Relaxed structures from a DFT study of an adlayer of atomic N on Ir(211)

They can include metastable forms and reference structures, such as a clean host or a free molecule. Learned potentials proposed many of the starting structures, and made any amorphous part.

A slab (Ir72N), relaxed in rev-vdW-DF2 with the first 36 atoms held:
73
Lattice="10.5678 0 0 -2.1136 10.3543 0 0 0 25" pbc="T T F"
Ir 9.511 0.863 6
Ir 7.397 2.589 6
Ir 5.284 4.314 6
Ir 3.17 6.04 6
Ir 1.057 7.766 6
Ir -1.057 9.492 6
Ir 3.523 0 6.788
Ir 1.409 1.726 6.788
Ir -0.705 3.451 6.788
Ir 7.75 5.177 6.788
Ir 5.636 6.903 6.788
Ir 3.523 8.629 6.788
Ir 5.988 0.863 7.575
Ir 3.875 2.589 7.575
Ir 1.761 4.314 7.575
Ir -0.352 6.04 7.575
Ir 8.102 7.766 7.575
Ir 5.988 9.492 7.575
Ir 0 0 8.363
Ir 8.454 1.726 8.363
Ir 6.341 3.451 8.363
Ir 4.227 5.177 8.363
Ir 2.114 6.903 8.363
Ir 0 8.629 8.363
Ir 2.466 0.863 9.151
Ir 0.352 2.589 9.151
Ir 8.806 4.314 9.151
Ir 6.693 6.04 9.151
Ir 4.579 7.766 9.151
Ir 2.466 9.492 9.151
Ir 7.045 0 9.938
Ir 4.932 1.726 9.938
Ir 2.818 3.451 9.938
Ir 0.705 5.177 9.938
Ir -1.409 6.903 9.938
Ir 7.045 8.629 9.938
Ir 9.499 0.844 10.714
Ir 7.381 2.567 10.717
Ir 5.27 4.297 10.717
Ir 3.152 6.02 10.717
Ir 1.04 7.75 10.714
Ir -1.063 9.484 10.71
Ir 9.843 3.422 11.443
Ir 3.498 8.603 11.443
Ir 1.39 1.701 11.455
Ir 7.727 5.161 11.475
Ir 5.624 6.878 11.475
Ir 1.389 10.331 11.455
Ir 8.118 7.786 12.225
Ir 5.992 0.871 12.256
Ir 3.875 2.589 12.252
Ir 1.768 4.32 12.256
Ir -0.372 6.05 12.266
Ir 6.002 9.475 12.266
Ir 8.456 1.715 13.131
Ir 2.103 6.902 13.131
Ir -0.006 8.633 13.146
Ir -2.108 10.35 13.146
Ir 6.343 3.446 13.161
Ir 4.221 5.179 13.162
Ir 2.459 0.855 13.78
Ir 0.349 2.575 13.776
Ir 8.819 4.243 13.76
Ir 6.631 5.964 13.831
Ir 4.507 7.764 13.76
Ir 2.453 9.486 13.776
Ir 4.877 1.659 14.499
Ir 2.763 3.385 14.499
Ir 0.649 5.098 14.503
Ir 4.865 10.285 14.503
Ir -1.346 6.843 14.56
Ir 6.973 8.679 14.56
N 7.464 6.985 15.323

A slab (Ir72N), relaxed in rev-vdW-DF2 with the first 36 atoms held:
73
Lattice="10.5678 0 0 -2.1136 10.3543 0 0 0 25" pbc="T T F"
Ir 9.511 0.863 6
Ir 7.397 2.589 6
Ir 5.284 4.314 6
Ir 3.17 6.04 6
Ir 1.057 7.766 6
Ir -1.057 9.492 6
Ir 3.523 0 6.788
Ir 1.409 1.726 6.788
Ir -0.705 3.451 6.788
Ir 7.75 5.177 6.788
Ir 5.636 6.903 6.788
Ir 3.523 8.629 6.788
Ir 5.988 0.863 7.575
Ir 3.875 2.589 7.575
Ir 1.761 4.314 7.575
Ir -0.352 6.04 7.575
Ir 8.102 7.766 7.575
Ir 5.988 9.492 7.575
Ir 0 0 8.363
Ir 8.454 1.726 8.363
Ir 6.341 3.451 8.363
Ir 4.227 5.177 8.363
Ir 2.114 6.903 8.363
Ir 0 8.629 8.363
Ir 2.466 0.863 9.151
Ir 0.352 2.589 9.151
Ir 8.806 4.314 9.151
Ir 6.693 6.04 9.151
Ir 4.579 7.766 9.151
Ir 2.466 9.492 9.151
Ir 7.045 0 9.938
Ir 4.932 1.726 9.938
Ir 2.818 3.451 9.938
Ir 0.705 5.177 9.938
Ir -1.409 6.903 9.938
Ir 7.045 8.629 9.938
Ir 9.495 0.842 10.716
Ir 7.382 2.57 10.72
Ir 5.266 4.295 10.716
Ir 3.158 6.015 10.71
Ir 1.041 7.747 10.72
Ir -1.079 9.475 10.71
Ir 1.388 1.704 11.455
Ir 9.845 3.43 11.458
Ir 7.732 5.155 11.458
Ir 5.619 6.878 11.455
Ir 3.5 8.598 11.46
Ir 1.384 10.327 11.46
Ir -0.349 6.044 12.249
Ir 5.992 0.868 12.254
Ir 3.881 2.598 12.259
Ir 1.749 4.332 12.282
Ir 8.121 7.758 12.282
Ir 5.997 9.5 12.259
Ir 0.002 0 13.134
Ir 4.227 5.18 13.134
Ir 2.12 6.904 13.113
Ir -0.001 8.635 13.113
Ir 8.461 1.726 13.157
Ir 6.339 3.458 13.157
Ir 2.464 0.851 13.779
Ir 0.338 2.571 13.77
Ir 8.772 4.273 13.757
Ir 6.678 6.023 13.77
Ir 4.568 7.762 13.779
Ir 2.464 9.489 13.782
Ir 4.875 1.659 14.5
Ir 2.754 3.374 14.501
Ir 6.982 8.551 14.501
Ir 4.877 10.285 14.5
Ir 0.753 5.092 14.624
Ir 9.065 6.934 14.624
N -0.211 6.213 15.713

A slab (Ir72N4), relaxed in rev-vdW-DF2 with the first 36 atoms held:
76
Lattice="10.5678 0 0 -2.1136 10.3543 0 0 0 25" pbc="T T F"
Ir 9.511 0.863 6
Ir 7.397 2.589 6
Ir 5.284 4.314 6
Ir 3.17 6.04 6
Ir 1.057 7.766 6
Ir -1.057 9.492 6
Ir 3.523 0 6.788
Ir 1.409 1.726 6.788
Ir -0.705 3.451 6.788
Ir 7.75 5.177 6.788
Ir 5.636 6.903 6.788
Ir 3.523 8.629 6.788
Ir 5.988 0.863 7.575
Ir 3.875 2.589 7.575
Ir 1.761 4.314 7.575
Ir -0.352 6.04 7.575
Ir 8.102 7.766 7.575
Ir 5.988 9.492 7.575
Ir 0 0 8.363
Ir 8.454 1.726 8.363
Ir 6.341 3.451 8.363
Ir 4.227 5.177 8.363
Ir 2.114 6.903 8.363
Ir 0 8.629 8.363
Ir 2.466 0.863 9.151
Ir 0.352 2.589 9.151
Ir 8.806 4.314 9.151
Ir 6.693 6.04 9.151
Ir 4.579 7.766 9.151
Ir 2.466 9.492 9.151
Ir 7.045 0 9.938
Ir 4.932 1.726 9.938
Ir 2.818 3.451 9.938
Ir 0.705 5.177 9.938
Ir -1.409 6.903 9.938
Ir 7.045 8.629 9.938
Ir 9.505 0.856 10.714
Ir 7.391 2.565 10.713
Ir 5.263 4.295 10.702
Ir 3.159 6.024 10.698
Ir 1.044 7.752 10.708
Ir -1.073 9.475 10.698
Ir -0.703 3.448 11.437
Ir 1.383 1.722 11.475
Ir 7.734 5.14 11.466
Ir 5.619 6.891 11.483
Ir 3.514 8.603 11.477
Ir 1.389 10.336 11.459
Ir -0.339 6.04 12.246
Ir 6.01 9.52 12.234
Ir 5.987 0.855 12.298
Ir 3.882 2.597 12.25
Ir 1.756 4.316 12.304
Ir 8.098 7.758 12.287
Ir 6.304 3.462 13.076
Ir 4.23 5.189 13.109
Ir 2.122 6.913 13.102
Ir 0.003 8.639 13.11
Ir -2.094 10.327 13.118
Ir 8.43 1.683 13.161
Ir 2.439 0.826 13.764
Ir 8.777 4.33 13.835
Ir 6.712 5.986 13.776
Ir 4.528 7.688 13.837
Ir 2.408 9.497 13.764
Ir 0.413 2.582 13.866
Ir 4.973 1.661 14.636
Ir 2.78 3.492 14.639
Ir 0.816 5.209 14.643
Ir 9.116 6.939 14.634
Ir 7.092 8.574 14.562
Ir 4.838 10.332 14.579
N 9.224 2.655 14.701
N 5.348 8.651 15.375
N 4.058 2.79 15.759
N -0.176 6.263 15.778

A slab (Ir72N4), relaxed in rev-vdW-DF2 with the first 36 atoms held:
76
Lattice="10.5678 0 0 -2.1136 10.3543 0 0 0 25" pbc="T T F"
Ir 9.511 0.863 6
Ir 7.397 2.589 6
Ir 5.284 4.314 6
Ir 3.17 6.04 6
Ir 1.057 7.766 6
Ir -1.057 9.492 6
Ir 3.523 0 6.788
Ir 1.409 1.726 6.788
Ir -0.705 3.451 6.788
Ir 7.75 5.177 6.788
Ir 5.636 6.903 6.788
Ir 3.523 8.629 6.788
Ir 5.988 0.863 7.575
Ir 3.875 2.589 7.575
Ir 1.761 4.314 7.575
Ir -0.352 6.04 7.575
Ir 8.102 7.766 7.575
Ir 5.988 9.492 7.575
Ir 0 0 8.363
Ir 8.454 1.726 8.363
Ir 6.341 3.451 8.363
Ir 4.227 5.177 8.363
Ir 2.114 6.903 8.363
Ir 0 8.629 8.363
Ir 2.466 0.863 9.151
Ir 0.352 2.589 9.151
Ir 8.806 4.314 9.151
Ir 6.693 6.04 9.151
Ir 4.579 7.766 9.151
Ir 2.466 9.492 9.151
Ir 7.045 0 9.938
Ir 4.932 1.726 9.938
Ir 2.818 3.451 9.938
Ir 0.705 5.177 9.938
Ir -1.409 6.903 9.938
Ir 7.045 8.629 9.938
Ir 9.506 0.848 10.702
Ir 7.383 2.567 10.71
Ir 5.265 4.298 10.701
Ir 3.166 6.026 10.702
Ir 1.043 7.744 10.71
Ir -1.075 9.475 10.701
Ir 7.731 5.153 11.446
Ir 1.39 10.33 11.446
Ir 1.394 1.716 11.478
Ir 9.863 3.434 11.48
Ir 5.621 6.893 11.478
Ir 3.522 8.611 11.48
Ir 1.763 4.347 12.245
Ir 5.991 9.524 12.245
Ir 6.002 0.856 12.265
Ir 3.872 2.591 12.275
Ir -0.339 6.033 12.265
Ir 8.099 7.768 12.275
Ir 10.565 0 13.118
Ir 8.474 1.723 13.121
Ir 6.335 3.465 13.089
Ir 4.225 5.177 13.118
Ir 2.133 6.9 13.121
Ir -0.006 8.643 13.089
Ir 2.494 0.814 13.763
Ir 0.308 2.524 13.829
Ir 8.738 4.292 13.753
Ir 6.721 5.991 13.764
Ir 4.535 7.701 13.829
Ir 2.397 9.469 13.752
Ir 4.887 1.775 14.632
Ir 2.898 3.409 14.553
Ir 9.113 6.952 14.632
Ir 7.124 8.586 14.553
Ir 7.037 0.021 14.713
Ir 0.697 5.198 14.713
N 1.16 3.424 15.357
N 5.386 8.601 15.358
N 6.133 1.197 15.831
N -0.208 6.374 15.83

A slab (Ir72N4), relaxed in rev-vdW-DF2 with the first 36 atoms held:
76
Lattice="10.5678 0 0 -2.1136 10.3543 0 0 0 25" pbc="T T F"
Ir 9.511 0.863 6
Ir 7.397 2.589 6
Ir 5.284 4.314 6
Ir 3.17 6.04 6
Ir 1.057 7.766 6
Ir -1.057 9.492 6
Ir 3.523 0 6.788
Ir 1.409 1.726 6.788
Ir -0.705 3.451 6.788
Ir 7.75 5.177 6.788
Ir 5.636 6.903 6.788
Ir 3.523 8.629 6.788
Ir 5.988 0.863 7.575
Ir 3.875 2.589 7.575
Ir 1.761 4.314 7.575
Ir -0.352 6.04 7.575
Ir 8.102 7.766 7.575
Ir 5.988 9.492 7.575
Ir 0 0 8.363
Ir 8.454 1.726 8.363
Ir 6.341 3.451 8.363
Ir 4.227 5.177 8.363
Ir 2.114 6.903 8.363
Ir 0 8.629 8.363
Ir 2.466 0.863 9.151
Ir 0.352 2.589 9.151
Ir 8.806 4.314 9.151
Ir 6.693 6.04 9.151
Ir 4.579 7.766 9.151
Ir 2.466 9.492 9.151
Ir 7.045 0 9.938
Ir 4.932 1.726 9.938
Ir 2.818 3.451 9.938
Ir 0.705 5.177 9.938
Ir -1.409 6.903 9.938
Ir 7.045 8.629 9.938
Ir 9.498 0.839 10.7
Ir 7.379 2.571 10.711
Ir 5.273 4.297 10.72
Ir 3.15 6.022 10.695
Ir 1.046 7.751 10.709
Ir -1.071 9.474 10.7
Ir 7.744 5.172 11.439
Ir 1.394 1.709 11.47
Ir 9.835 3.429 11.475
Ir 5.629 6.872 11.482
Ir 3.507 8.611 11.47
Ir 1.392 10.334 11.461
Ir -0.353 6.051 12.245
Ir 5.998 9.501 12.246
Ir 5.99 0.867 12.307
Ir 3.882 2.599 12.255
Ir 1.762 4.322 12.295
Ir 8.109 7.763 12.304
Ir 0.016 0.011 13.11
Ir 8.479 1.692 13.078
Ir 6.31 3.417 13.131
Ir 4.188 5.202 13.086
Ir 2.12 6.915 13.107
Ir 0.014 8.645 13.103
Ir 2.438 0.83 13.758
Ir 0.352 2.59 13.784
Ir 8.838 4.283 13.838
Ir 4.551 7.738 13.77
Ir 2.461 9.485 13.772
Ir 6.677 6.099 13.871
Ir 6.973 0.019 14.636
Ir 4.933 1.621 14.648
Ir 2.75 3.472 14.632
Ir 0.746 5.128 14.634
Ir -1.397 7.019 14.639
Ir 7.093 8.599 14.635
N 7.093 4.383 14.677
N 3.994 2.745 15.765
N -0.175 6.254 15.772
N 6.139 9.692 15.766

A slab (Ir72N4), relaxed in rev-vdW-DF2 with the first 36 atoms held:
76
Lattice="10.5678 0 0 -2.1136 10.3543 0 0 0 25" pbc="T T F"
Ir 9.511 0.863 6
Ir 7.397 2.589 6
Ir 5.284 4.314 6
Ir 3.17 6.04 6
Ir 1.057 7.766 6
Ir -1.057 9.492 6
Ir 3.523 0 6.788
Ir 1.409 1.726 6.788
Ir -0.705 3.451 6.788
Ir 7.75 5.177 6.788
Ir 5.636 6.903 6.788
Ir 3.523 8.629 6.788
Ir 5.988 0.863 7.575
Ir 3.875 2.589 7.575
Ir 1.761 4.314 7.575
Ir -0.352 6.04 7.575
Ir 8.102 7.766 7.575
Ir 5.988 9.492 7.575
Ir 0 0 8.363
Ir 8.454 1.726 8.363
Ir 6.341 3.451 8.363
Ir 4.227 5.177 8.363
Ir 2.114 6.903 8.363
Ir 0 8.629 8.363
Ir 2.466 0.863 9.151
Ir 0.352 2.589 9.151
Ir 8.806 4.314 9.151
Ir 6.693 6.04 9.151
Ir 4.579 7.766 9.151
Ir 2.466 9.492 9.151
Ir 7.045 0 9.938
Ir 4.932 1.726 9.938
Ir 2.818 3.451 9.938
Ir 0.705 5.177 9.938
Ir -1.409 6.903 9.938
Ir 7.045 8.629 9.938
Ir 9.501 0.851 10.704
Ir 7.385 2.571 10.709
Ir 5.276 4.296 10.702
Ir 3.157 6.024 10.707
Ir 1.041 7.754 10.702
Ir -1.072 9.475 10.709
Ir 1.407 1.712 11.466
Ir 9.85 3.447 11.466
Ir 7.748 5.151 11.464
Ir 5.615 6.889 11.47
Ir 3.513 8.605 11.47
Ir 1.384 10.347 11.464
Ir 3.882 2.618 12.242
Ir -0.325 6.053 12.242
Ir 6.006 9.513 12.224
Ir 5.984 0.848 12.284
Ir 1.751 4.302 12.286
Ir 8.088 7.758 12.284
Ir 0.006 0.003 13.138
Ir 8.456 1.732 13.138
Ir 6.331 3.456 13.121
Ir 4.241 5.176 13.094
Ir 2.109 6.916 13.094
Ir 0.006 8.619 13.12
Ir 0.302 2.527 13.749
Ir 2.408 0.796 13.82
Ir 8.752 4.245 13.821
Ir 6.663 6.003 13.755
Ir 4.53 7.705 13.842
Ir 2.435 9.455 13.755
Ir 6.998 0.034 14.561
Ir 4.984 1.695 14.55
Ir 9.118 6.948 14.55
Ir 7.088 8.589 14.56
Ir 2.839 3.511 14.719
Ir 0.759 5.211 14.719
N 3.237 1.711 15.354
N 9.484 5.241 15.354
N 5.341 8.698 15.37
N 2.192 4.84 15.826

A slab (Ir72N6), relaxed in rev-vdW-DF2 with the first 36 atoms held:
78
Lattice="10.5678 0 0 -2.1136 10.3543 0 0 0 25" pbc="T T F"
Ir 9.511 0.863 6
Ir 7.397 2.589 6
Ir 5.284 4.314 6
Ir 3.17 6.04 6
Ir 1.057 7.766 6
Ir -1.057 9.492 6
Ir 3.523 0 6.788
Ir 1.409 1.726 6.788
Ir -0.705 3.451 6.788
Ir 7.75 5.177 6.788
Ir 5.636 6.903 6.788
Ir 3.523 8.629 6.788
Ir 5.988 0.863 7.575
Ir 3.875 2.589 7.575
Ir 1.761 4.314 7.575
Ir -0.352 6.04 7.575
Ir 8.102 7.766 7.575
Ir 5.988 9.492 7.575
Ir 0 0 8.363
Ir 8.454 1.726 8.363
Ir 6.341 3.451 8.363
Ir 4.227 5.177 8.363
Ir 2.114 6.903 8.363
Ir 0 8.629 8.363
Ir 2.466 0.863 9.151
Ir 0.352 2.589 9.151
Ir 8.806 4.314 9.151
Ir 6.693 6.04 9.151
Ir 4.579 7.766 9.151
Ir 2.466 9.492 9.151
Ir 7.045 0 9.938
Ir 4.932 1.726 9.938
Ir 2.818 3.451 9.938
Ir 0.705 5.177 9.938
Ir -1.409 6.903 9.938
Ir 7.045 8.629 9.938
Ir 9.496 0.845 10.69
Ir 7.381 2.577 10.706
Ir 5.276 4.305 10.716
Ir 3.158 6.026 10.685
Ir 1.049 7.756 10.716
Ir -1.065 9.474 10.706
Ir 7.744 5.166 11.435
Ir 1.399 10.347 11.435
Ir 1.395 1.706 11.486
Ir 9.846 3.434 11.486
Ir 5.633 6.876 11.486
Ir 3.497 8.62 11.485
Ir 5.994 9.499 12.238
Ir 5.987 0.865 12.294
Ir 3.874 2.591 12.27
Ir 1.771 4.326 12.259
Ir -0.351 6.039 12.27
Ir 8.103 7.767 12.292
Ir 10.538 0.013 13.083
Ir 8.473 1.699 13.082
Ir 6.305 3.426 13.113
Ir 4.183 5.197 13.088
Ir 2.142 6.865 13.089
Ir -0.019 8.59 13.112
Ir 2.447 0.847 13.825
Ir 0.306 2.533 13.831
Ir 8.794 4.292 13.824
Ir 4.551 7.732 13.781
Ir 6.665 6.113 13.871
Ir 2.543 9.478 13.87
Ir 7.016 0.044 14.639
Ir 7.094 8.609 14.639
Ir 5.028 1.713 14.67
Ir 2.884 3.466 14.715
N 7.069 4.401 14.683
Ir 0.703 5.252 14.716
Ir 9.126 6.994 14.671
N 0.784 9.531 14.682
N 1.059 3.462 15.37
N 6.166 9.708 15.784
N 4.208 2.829 15.854
N -0.184 6.422 15.859

A slab (Ir72N6), relaxed in rev-vdW-DF2 with the first 36 atoms held:
78
Lattice="10.5678 0 0 -2.1136 10.3543 0 0 0 25" pbc="T T F"
Ir 9.511 0.863 6
Ir 7.397 2.589 6
Ir 5.284 4.314 6
Ir 3.17 6.04 6
Ir 1.057 7.766 6
Ir -1.057 9.492 6
Ir 3.523 0 6.788
Ir 1.409 1.726 6.788
Ir -0.705 3.451 6.788
Ir 7.75 5.177 6.788
Ir 5.636 6.903 6.788
Ir 3.523 8.629 6.788
Ir 5.988 0.863 7.575
Ir 3.875 2.589 7.575
Ir 1.761 4.314 7.575
Ir -0.352 6.04 7.575
Ir 8.102 7.766 7.575
Ir 5.988 9.492 7.575
Ir 0 0 8.363
Ir 8.454 1.726 8.363
Ir 6.341 3.451 8.363
Ir 4.227 5.177 8.363
Ir 2.114 6.903 8.363
Ir 0 8.629 8.363
Ir 2.466 0.863 9.151
Ir 0.352 2.589 9.151
Ir 8.806 4.314 9.151
Ir 6.693 6.04 9.151
Ir 4.579 7.766 9.151
Ir 2.466 9.492 9.151
Ir 7.045 0 9.938
Ir 4.932 1.726 9.938
Ir 2.818 3.451 9.938
Ir 0.705 5.177 9.938
Ir -1.409 6.903 9.938
Ir 7.045 8.629 9.938
Ir 9.496 0.844 10.706
Ir 7.382 2.57 10.69
Ir 5.269 4.296 10.705
Ir 3.155 6.021 10.69
Ir 1.042 7.747 10.706
Ir -1.072 9.472 10.689
Ir 1.39 1.72 11.468
Ir 9.861 3.431 11.468
Ir 7.731 5.171 11.468
Ir 5.634 6.883 11.468
Ir 3.503 8.622 11.468
Ir 1.407 10.334 11.468
Ir 6.001 0.878 12.253
Ir 3.873 2.586 12.282
Ir 1.774 4.329 12.252
Ir -0.354 6.038 12.282
Ir 8.115 7.781 12.252
Ir 5.987 9.49 12.282
Ir 0.02 -0.001 13.085
Ir 8.45 1.745 13.085
Ir 6.36 3.45 13.085
Ir 4.222 5.196 13.085
Ir 2.133 6.902 13.085
Ir -0.005 8.648 13.085
Ir 2.424 0.812 13.75
Ir 0.31 2.536 13.809
Ir 8.765 4.263 13.75
Ir 6.65 5.987 13.809
Ir 4.538 7.715 13.75
Ir 2.423 9.439 13.809
Ir 7.117 0.047 14.717
Ir 4.963 1.806 14.717
Ir 2.89 3.5 14.717
Ir 0.737 5.259 14.717
Ir -1.337 6.951 14.717
Ir 7.077 8.709 14.717
N 1.054 3.449 15.353
N 7.395 6.9 15.353
N 3.167 10.351 15.353
N 4.325 3.141 15.824
N 0.099 6.592 15.824
N 6.44 10.044 15.823

A slab (Ir72N6), relaxed in rev-vdW-DF2 with the first 36 atoms held:
78
Lattice="10.5678 0 0 -2.1136 10.3543 0 0 0 25" pbc="T T F"
Ir 9.511 0.863 6
Ir 7.397 2.589 6
Ir 5.284 4.314 6
Ir 3.17 6.04 6
Ir 1.057 7.766 6
Ir -1.057 9.492 6
Ir 3.523 0 6.788
Ir 1.409 1.726 6.788
Ir -0.705 3.451 6.788
Ir 7.75 5.177 6.788
Ir 5.636 6.903 6.788
Ir 3.523 8.629 6.788
Ir 5.988 0.863 7.575
Ir 3.875 2.589 7.575
Ir 1.761 4.314 7.575
Ir -0.352 6.04 7.575
Ir 8.102 7.766 7.575
Ir 5.988 9.492 7.575
Ir 0 0 8.363
Ir 8.454 1.726 8.363
Ir 6.341 3.451 8.363
Ir 4.227 5.177 8.363
Ir 2.114 6.903 8.363
Ir 0 8.629 8.363
Ir 2.466 0.863 9.151
Ir 0.352 2.589 9.151
Ir 8.806 4.314 9.151
Ir 6.693 6.04 9.151
Ir 4.579 7.766 9.151
Ir 2.466 9.492 9.151
Ir 7.045 0 9.938
Ir 4.932 1.726 9.938
Ir 2.818 3.451 9.938
Ir 0.705 5.177 9.938
Ir -1.409 6.903 9.938
Ir 7.045 8.629 9.938
Ir 9.502 0.855 10.716
Ir 7.386 2.58 10.681
Ir 5.279 4.303 10.707
Ir 3.161 6.032 10.716
Ir 1.046 7.758 10.681
Ir -1.062 9.48 10.707
Ir 1.402 1.718 11.426
Ir 5.63 6.895 11.427
Ir 9.854 3.438 11.491
Ir 7.728 5.171 11.497
Ir 3.513 8.616 11.491
Ir 1.387 10.348 11.497
Ir 6.016 0.873 12.234
Ir -0.325 6.05 12.233
Ir 3.872 2.589 12.284
Ir 1.757 4.324 12.273
Ir 8.099 7.766 12.284
Ir 5.984 9.501 12.273
Ir 8.41 1.755 13.098
Ir 6.36 3.413 13.095
Ir 4.205 5.136 13.107
Ir 2.07 6.932 13.098
Ir 0.019 8.59 13.095
Ir 8.432 10.313 13.107
Ir 0.328 2.582 13.828
Ir 8.757 4.258 13.842
Ir 4.556 7.759 13.828
Ir 2.416 9.435 13.842
Ir 2.474 0.868 13.861
Ir 6.701 6.045 13.861
Ir 4.9 1.777 14.559
Ir 9.127 6.954 14.559
Ir 7.096 0.001 14.726
N 0.729 0.903 14.694
Ir 2.916 3.443 14.671
Ir 0.757 5.178 14.726
N 4.956 6.08 14.694
Ir 7.144 8.62 14.671
N 5.266 0.085 15.38
N -1.074 5.261 15.38
N 2.083 4.542 15.861
N 6.309 9.718 15.861

A slab (Ir72N6), relaxed in rev-vdW-DF2 with the first 36 atoms held:
78
Lattice="10.5678 0 0 -2.1136 10.3543 0 0 0 25" pbc="T T F"
Ir 9.511 0.863 6
Ir 7.397 2.589 6
Ir 5.284 4.314 6
Ir 3.17 6.04 6
Ir 1.057 7.766 6
Ir -1.057 9.492 6
Ir 3.523 0 6.788
Ir 1.409 1.726 6.788
Ir -0.705 3.451 6.788
Ir 7.75 5.177 6.788
Ir 5.636 6.903 6.788
Ir 3.523 8.629 6.788
Ir 5.988 0.863 7.575
Ir 3.875 2.589 7.575
Ir 1.761 4.314 7.575
Ir -0.352 6.04 7.575
Ir 8.102 7.766 7.575
Ir 5.988 9.492 7.575
Ir 0 0 8.363
Ir 8.454 1.726 8.363
Ir 6.341 3.451 8.363
Ir 4.227 5.177 8.363
Ir 2.114 6.903 8.363
Ir 0 8.629 8.363
Ir 2.466 0.863 9.151
Ir 0.352 2.589 9.151
Ir 8.806 4.314 9.151
Ir 6.693 6.04 9.151
Ir 4.579 7.766 9.151
Ir 2.466 9.492 9.151
Ir 7.045 0 9.938
Ir 4.932 1.726 9.938
Ir 2.818 3.451 9.938
Ir 0.705 5.177 9.938
Ir -1.409 6.903 9.938
Ir 7.045 8.629 9.938
Ir 9.495 0.846 10.707
Ir 7.38 2.576 10.696
Ir 5.271 4.299 10.706
Ir 3.162 6.02 10.696
Ir 1.043 7.746 10.707
Ir -1.073 9.472 10.697
Ir 1.394 1.708 11.483
Ir 9.859 3.434 11.466
Ir 7.736 5.182 11.46
Ir 5.644 6.89 11.46
Ir 3.507 8.621 11.466
Ir 1.395 10.336 11.483
Ir 3.89 2.608 12.249
Ir 5.998 0.876 12.251
Ir 1.772 4.326 12.25
Ir -0.357 6.032 12.279
Ir 8.113 7.779 12.254
Ir 5.981 9.485 12.279
Ir 8.443 1.748 13.083
Ir 6.338 3.452 13.13
Ir 4.228 5.174 13.13
Ir 2.138 6.896 13.083
Ir -0.012 8.639 13.083
Ir -2.102 10.345 13.083
Ir 8.755 4.265 13.746
Ir 4.542 7.705 13.746
Ir 2.405 0.788 13.849
Ir 0.264 2.55 13.819
Ir 6.642 5.978 13.806
Ir 2.446 9.397 13.819
Ir 4.946 1.715 14.576
Ir 2.804 3.464 14.576
Ir 7.15 0.043 14.72
Ir 0.726 5.289 14.72
Ir -1.339 6.952 14.723
Ir 7.078 8.708 14.723
N 3.142 1.691 15.386
N 0.982 3.486 15.359
N 7.394 6.899 15.35
N 3.219 10.288 15.358
N 0.103 6.628 15.832
N 6.473 10.054 15.833

A slab (Ir72N8), relaxed in rev-vdW-DF2 with the first 36 atoms held:
80
Lattice="10.5678 0 0 -2.1136 10.3543 0 0 0 25" pbc="T T F"
Ir 9.511 0.863 6
Ir 7.397 2.589 6
Ir 5.284 4.314 6
Ir 3.17 6.04 6
Ir 1.057 7.766 6
Ir -1.057 9.492 6
Ir 3.523 0 6.788
Ir 1.409 1.726 6.788
Ir -0.705 3.451 6.788
Ir 7.75 5.177 6.788
Ir 5.636 6.903 6.788
Ir 3.523 8.629 6.788
Ir 5.988 0.863 7.575
Ir 3.875 2.589 7.575
Ir 1.761 4.314 7.575
Ir -0.352 6.04 7.575
Ir 8.102 7.766 7.575
Ir 5.988 9.492 7.575
Ir 0 0 8.363
Ir 8.454 1.726 8.363
Ir 6.341 3.451 8.363
Ir 4.227 5.177 8.363
Ir 2.114 6.903 8.363
Ir 0 8.629 8.363
Ir 2.466 0.863 9.151
Ir 0.352 2.589 9.151
Ir 8.806 4.314 9.151
Ir 6.693 6.04 9.151
Ir 4.579 7.766 9.151
Ir 2.466 9.492 9.151
Ir 7.045 0 9.938
Ir 4.932 1.726 9.938
Ir 2.818 3.451 9.938
Ir 0.705 5.177 9.938
Ir -1.409 6.903 9.938
Ir 7.045 8.629 9.938
Ir 9.504 0.853 10.68
Ir 7.382 2.578 10.707
Ir 5.28 4.311 10.722
Ir 3.163 6.022 10.702
Ir 1.052 7.761 10.696
Ir -1.065 9.481 10.697
Ir 7.744 5.174 11.443
Ir 5.641 6.901 11.448
Ir 1.406 10.353 11.445
Ir 1.397 1.705 11.482
Ir 9.854 3.436 11.48
Ir 3.492 8.624 11.503
Ir 5.997 0.866 12.269
Ir 3.877 2.59 12.289
Ir 1.764 4.328 12.256
Ir -0.343 6.046 12.262
Ir 8.091 7.752 12.292
Ir 5.989 9.497 12.257
Ir 10.536 0.016 13.05
Ir 8.462 1.707 13.079
Ir 6.326 3.389 13.121
Ir 4.171 5.151 13.134
Ir 2.106 6.883 13.069
Ir -0.03 8.592 13.093
Ir 2.419 0.845 13.836
Ir 0.301 2.525 13.822
Ir 8.817 4.29 13.825
Ir 4.568 7.776 13.826
Ir 2.482 9.447 13.903
Ir 6.716 6.078 13.961
Ir 7.118 0.023 14.722
Ir 2.847 3.445 14.742
N 7.13 4.275 14.707
Ir 0.707 5.215 14.717
N 4.874 6.119 14.721
Ir -1.418 6.989 14.669
Ir 7.208 8.676 14.655
N 0.648 9.537 14.701
Ir 4.966 1.793 14.786
N 1.019 3.421 15.396
N 5.359 0.049 15.499
N -0.144 6.421 15.843
N 6.387 9.801 15.822
N 4.253 3.091 15.885
